Relaxed structures: I-42m Cu2HgSiTe4(001) on Pm-3m CsPbBr3(100)

1 cell of Cu2HgSiTe4(001) on 1 of CsPbBr3(100), with [100] along [010]; the film is strained by −3.9% and −3.9% in the plane and +5.2% along its normal. The learned potential PET-MAD placed the film on the substrate, for up to three pairs of terminations. DFT then relaxed up to 6 Å on each side of the interface, with the rest of the substrate held and the rest of the film rigid, and the same atoms of each slab alone.

The interface (12 Br, 4 Cs, 8 Cu, 4 Hg, 4 Pb, 4 Si and 16 Te atoms), relaxed in r2SCAN+rVV10:
52
Lattice="5.8804 0 0 0 5.8804 0 0 0 60.48" pbc="T T F"
Pb 2.93 2.936 7.645
Br 5.873 2.933 8.011
Br 2.932 5.874 8.011
Br 2.932 2.935 10.474
Cs 5.879 5.877 10.493
Br 2.94 0 13.47
Br 0 2.94 13.47
Pb 2.94 2.94 13.47
Cs 0 0 16.41
Br 2.94 2.94 16.41
Br 2.94 0 19.351
Br 0 2.94 19.351
Pb 2.94 2.94 19.351
Cs 0 0 22.291
Br 2.94 2.94 22.291
Br 2.946 0.04 25.155
Br 5.86 3.023 25.165
Pb 2.921 2.978 25.266
Cs 0.047 0.129 27.725
Br 2.671 2.959 28.194
Cu 3.976 2.264 30.19
Te 2.981 0.108 30.806
Te 0.007 3.663 30.838
Hg 1.59 1.95 32.403
Si 4.479 4.899 32.527
Te 5.839 0.423 34.125
Te 3.099 3.538 34.148
Cu 4.459 1.97 35.566
Cu 1.519 4.91 35.57
Te 2.877 0.618 37.008
Te 0.169 3.315 37.008
Si 1.52 1.964 38.669
Hg 4.46 4.903 38.674
Te 0.167 0.614 40.331
Te 2.864 3.32 40.333
Cu 4.459 1.97 41.776
Cu 1.519 4.911 41.772
Te 3.109 0.374 43.214
Te 5.817 3.559 43.213
Hg 1.52 1.963 44.88
Si 4.46 4.904 44.874
Te 5.804 0.379 46.538
Te 3.108 3.555 46.536
Cu 4.459 1.97 47.977
Cu 1.519 4.91 47.981
Te 2.89 0.58 49.419
Te 0.15 3.357 49.416
Si 1.518 1.966 51.028
Hg 4.463 4.906 51.204
Te 0.006 0.904 52.75
Te 3.01 3.054 52.752
Cu 1.486 4.902 52.821

The strained slab of I-42m Cu2HgSiTe4(001) alone (8 Cu, 4 Hg, 4 Si and 16 Te atoms), relaxed in r2SCAN+rVV10:
32
Lattice="5.8804 0 0 0 5.8804 0 0 0 35.84" pbc="T T F"
Te 2.938 0.129 6.937
Cu 4.439 1.985 6.883
Te 0.082 3.823 6.938
Hg 1.51 1.975 8.53
Si 4.45 4.915 8.66
Te 5.817 0.418 10.281
Te 3.086 3.528 10.281
Cu 4.451 1.972 11.713
Cu 1.511 4.912 11.716
Te 2.87 0.62 13.154
Te 0.161 3.316 13.154
Si 1.512 1.966 14.815
Hg 4.453 4.905 14.82
Te 0.16 0.616 16.477
Te 2.856 3.321 16.479
Cu 4.451 1.972 17.922
Cu 1.511 4.912 17.918
Te 3.101 0.376 19.36
Te 5.81 3.56 19.359
Hg 1.512 1.965 21.026
Si 4.452 4.906 21.02
Te 5.796 0.381 22.684
Te 3.1 3.556 22.683
Cu 4.451 1.972 24.123
Cu 1.511 4.912 24.127
Te 2.882 0.582 25.565
Te 0.142 3.358 25.562
Si 1.511 1.968 27.174
Hg 4.455 4.908 27.35
Te 5.879 0.906 28.896
Te 3.002 3.056 28.898
Cu 1.478 4.904 28.966

The interface (12 Br, 4 Cs, 8 Cu, 4 Hg, 4 Pb, 4 Si and 16 Te atoms), relaxed in r2SCAN+rVV10:
52
Lattice="5.8804 0 0 0 5.8804 0 0 0 60.48" pbc="T T F"
Br 2.912 2.928 7.406
Cs 5.874 5.877 8.057
Pb 2.93 2.939 10.302
Br 5.871 2.929 10.5
Br 2.921 5.877 10.496
Cs 0 0 13.376
Br 2.94 2.94 13.376
Br 2.94 0 16.316
Br 0 2.94 16.316
Pb 2.94 2.94 16.316
Cs 0 0 19.256
Br 2.94 2.94 19.256
Br 2.94 0 22.196
Br 0 2.94 22.196
Pb 2.94 2.94 22.196
Cs 0.032 0.009 25.018
Br 2.936 2.966 25.154
Br 0.002 2.952 27.506
Br 2.984 0.025 27.652
Pb 2.92 2.968 28.085
Cu 2.982 0.065 30.128
Te 4.436 1.84 31.059
Te 1.497 4.196 31.062
Hg 0.01 0.068 32.678
Si 2.957 3.006 32.744
Te 1.594 1.635 34.373
Te 4.318 4.378 34.375
Cu 2.958 0.07 35.801
Cu 0.018 3.01 35.805
Te 4.549 1.414 37.243
Te 1.377 4.598 37.243
Si 0.019 0.063 38.904
Hg 2.96 3.002 38.909
Te 1.363 1.419 40.568
Te 4.548 4.594 40.566
Cu 2.958 0.069 42.011
Cu 0.018 3.01 42.007
Te 4.317 1.658 43.448
Te 1.608 4.354 43.449
Hg 0.02 0.062 45.115
Si 2.96 3.003 45.109
Te 1.607 1.654 46.771
Te 4.303 4.359 46.773
Cu 2.958 0.07 48.212
Cu 0.018 3.01 48.216
Te 4.53 1.456 49.651
Te 1.39 4.56 49.654
Si 0.018 0.065 51.263
Hg 2.962 3.005 51.439
Te 1.509 1.153 52.987
Te 4.386 4.883 52.985
Cu 5.866 3.001 53.055
